Relaxed surfaces of Au2Ti4C2Si (P63/mmc)

Miller indices refer to the conventional cell with roughly a = 3.1 Å, c = 30.9 Å. A slab's termination, or an adsorbate's site, needn't be the most stable one. Unless it was free, the lattice is the bulk crystal's, which may come from another functional.

A (0001) slab (4 Au, 4 C, 2 Si and 8 Ti atoms), relaxed in RPBE:
18
Lattice="3.0914 0 0 -1.5457 2.6772 0 0 0 43.4889" pbc="T T F"
Au 1.546 0.892 7.399
Ti 0 0 9.571
C 0 1.785 10.696
Ti 1.546 0.892 11.896
Si 0 0 13.94
Ti 1.546 0.892 15.98
C 0 1.785 17.174
Ti 0 0 18.315
Au 1.546 0.892 20.518
Au 0 1.785 22.971
Ti 0 0 25.173
C 1.546 0.892 26.315
Ti 0 1.785 27.509
Si 0 0 29.548
Ti 0 1.785 31.593
C 1.546 0.892 32.793
Ti 0 0 33.917
Au 0 1.785 36.09

A (0001) slab with O added as an adsorbate (16 Au, 16 C, 1 O, 8 Si and 32 Ti atoms), relaxed in RPBE with the first 36 atoms held:
73
Lattice="6.1828 0 0 -3.0914 5.3544 0 0 0 43.4889" pbc="T T F"
Au 1.546 0.892 6.149
Au 4.637 0.892 6.149
Au 0 3.57 6.149
Au 3.091 3.57 6.149
Ti 0 0 8.321
Ti 3.091 0 8.321
Ti -1.546 2.677 8.321
Ti 1.546 2.677 8.321
C 0 1.785 9.446
C 3.091 1.785 9.446
C -1.546 4.462 9.446
C 1.546 4.462 9.446
Ti 1.546 0.892 10.646
Ti 4.637 0.892 10.646
Ti 0 3.57 10.646
Ti 3.091 3.57 10.646
Si 0 0 12.69
Si 3.091 0 12.69
Si -1.546 2.677 12.69
Si 1.546 2.677 12.69
Ti 1.546 0.892 14.73
Ti 4.637 0.892 14.73
Ti 0 3.57 14.73
Ti 3.091 3.57 14.73
C 0 1.785 15.924
C 3.091 1.785 15.924
C -1.546 4.462 15.924
C 1.546 4.462 15.924
Ti 0 0 17.065
Ti 3.091 0 17.065
Ti -1.546 2.677 17.065
Ti 1.546 2.677 17.065
Au 1.546 0.892 19.268
Au 4.637 0.892 19.268
Au 0 3.57 19.268
Au 3.091 3.57 19.268
Au 0 1.785 21.721
Au 3.092 1.785 21.721
Au -1.546 4.462 21.721
Au 1.546 4.462 21.722
Ti 0 0 23.925
Ti 3.091 0 23.925
Ti -1.546 2.677 23.924
Ti 1.546 2.677 23.925
C 1.546 0.892 25.068
C 4.637 0.892 25.066
C 0 3.57 25.066
C 3.091 3.57 25.066
Ti 0 1.785 26.257
Ti 3.092 1.785 26.257
Ti -1.546 4.462 26.257
Ti 1.546 4.462 26.258
Si 3.092 0 28.304
Si 6.182 0 28.304
Si -1.546 2.677 28.305
Si 1.546 2.678 28.304
Ti 1.546 4.462 30.342
Ti -0.005 1.788 30.362
Ti 3.096 1.788 30.362
Ti -1.546 4.457 30.362
C 1.546 0.892 31.545
C 4.637 0.891 31.556
C 0.001 3.57 31.556
C 3.09 3.57 31.556
Ti 3.092 -0.001 32.663
Ti 6.182 -0.001 32.663
Ti 1.546 2.678 32.663
Ti -1.546 2.677 32.77
O -1.546 2.677 34.734
Au 1.546 4.462 34.838
Au 0.239 1.647 35.058
Au 2.852 1.647 35.058
Au -1.546 4.738 35.058

A (0001) slab with O added as an adsorbate (16 Au, 16 C, 1 O, 8 Si and 32 Ti atoms), relaxed in RPBE with the first 36 atoms held:
73
Lattice="6.1828 0 0 -3.0914 5.3544 0 0 0 43.4889" pbc="T T F"
Au 1.546 0.892 6.149
Au 4.637 0.892 6.149
Au 0 3.57 6.149
Au 3.091 3.57 6.149
Ti 0 0 8.321
Ti 3.091 0 8.321
Ti -1.546 2.677 8.321
Ti 1.546 2.677 8.321
C 0 1.785 9.446
C 3.091 1.785 9.446
C -1.546 4.462 9.446
C 1.546 4.462 9.446
Ti 1.546 0.892 10.646
Ti 4.637 0.892 10.646
Ti 0 3.57 10.646
Ti 3.091 3.57 10.646
Si 0 0 12.69
Si 3.091 0 12.69
Si -1.546 2.677 12.69
Si 1.546 2.677 12.69
Ti 1.546 0.892 14.73
Ti 4.637 0.892 14.73
Ti 0 3.57 14.73
Ti 3.091 3.57 14.73
C 0 1.785 15.924
C 3.091 1.785 15.924
C -1.546 4.462 15.924
C 1.546 4.462 15.924
Ti 0 0 17.065
Ti 3.091 0 17.065
Ti -1.546 2.677 17.065
Ti 1.546 2.677 17.065
Au 1.546 0.892 19.268
Au 4.637 0.892 19.268
Au 0 3.57 19.268
Au 3.091 3.57 19.268
Au 0 1.785 21.724
Au 3.091 1.785 21.724
Au -1.546 4.462 21.724
Au 1.546 4.462 21.724
Ti 0 0 23.929
Ti 3.091 0 23.928
Ti -1.545 2.677 23.928
Ti 1.545 2.677 23.928
C 1.546 0.892 25.07
C 4.637 0.892 25.07
C 0 3.57 25.071
C 3.091 3.57 25.07
Ti 0 1.785 26.26
Ti 3.091 1.785 26.26
Ti -1.546 4.462 26.26
Ti 1.546 4.462 26.26
Si 0 0 28.312
Si -1.545 2.678 28.311
Si 1.545 2.678 28.311
Si 0 5.354 28.311
Ti 0 1.786 30.357
Ti 3.091 1.785 30.355
Ti -1.545 4.461 30.357
Ti 1.545 4.461 30.357
C 1.546 0.892 31.549
C 4.637 0.892 31.549
C 3.091 3.57 31.549
C 0 3.57 31.558
Ti 0 0 32.697
Ti 3.091 0.006 32.677
Ti 1.551 2.674 32.677
Ti 4.632 2.674 32.677
Au 3.091 1.785 34.786
Au 0 1.773 34.87
Au -1.556 4.468 34.87
Au 1.556 4.468 34.87
O 0 3.57 36.193

A (0001) slab (16 Au, 16 C, 8 Si and 32 Ti atoms), relaxed in RPBE with the first 36 atoms held:
72
Lattice="6.1828 0 0 -3.0914 5.3544 0 0 0 43.4889" pbc="T T F"
Au 1.546 0.892 6.149
Au 4.637 0.892 6.149
Au 0 3.57 6.149
Au 3.091 3.57 6.149
Ti 0 0 8.321
Ti 3.091 0 8.321
Ti -1.546 2.677 8.321
Ti 1.546 2.677 8.321
C 0 1.785 9.446
C 3.091 1.785 9.446
C -1.546 4.462 9.446
C 1.546 4.462 9.446
Ti 1.546 0.892 10.646
Ti 4.637 0.892 10.646
Ti 0 3.57 10.646
Ti 3.091 3.57 10.646
Si 0 0 12.69
Si 3.091 0 12.69
Si -1.546 2.677 12.69
Si 1.546 2.677 12.69
Ti 1.546 0.892 14.73
Ti 4.637 0.892 14.73
Ti 0 3.57 14.73
Ti 3.091 3.57 14.73
C 0 1.785 15.924
C 3.091 1.785 15.924
C -1.546 4.462 15.924
C 1.546 4.462 15.924
Ti 0 0 17.065
Ti 3.091 0 17.065
Ti -1.546 2.677 17.065
Ti 1.546 2.677 17.065
Au 1.546 0.892 19.268
Au 4.637 0.892 19.268
Au 0 3.57 19.268
Au 3.091 3.57 19.268
Au 0 1.785 21.724
Au 3.091 1.785 21.724
Au -1.546 4.462 21.724
Au 1.546 4.462 21.724
Ti 0 0 23.927
Ti 3.091 0 23.927
Ti -1.546 2.677 23.927
Ti 1.546 2.677 23.927
C 1.546 0.892 25.069
C 4.637 0.892 25.069
C 0 3.57 25.069
C 3.091 3.57 25.069
Ti 0 1.785 26.261
Ti 3.091 1.785 26.261
Ti -1.546 4.462 26.261
Ti 1.546 4.462 26.262
Si 0 0 28.306
Si 3.091 0 28.306
Si -1.546 2.677 28.305
Si 1.546 2.677 28.306
Ti 0 1.785 30.357
Ti 3.091 1.785 30.357
Ti -1.546 4.462 30.357
Ti 1.546 4.462 30.356
C 1.546 0.892 31.555
C 4.637 0.892 31.554
C 0 3.57 31.554
C 3.091 3.57 31.554
Ti 0 0 32.683
Ti 3.091 0 32.683
Ti -1.546 2.677 32.682
Ti 1.546 2.677 32.683
Au -0.002 1.786 34.854
Au 3.093 1.786 34.854
Au -1.546 4.46 34.854
Au 1.546 4.462 34.855
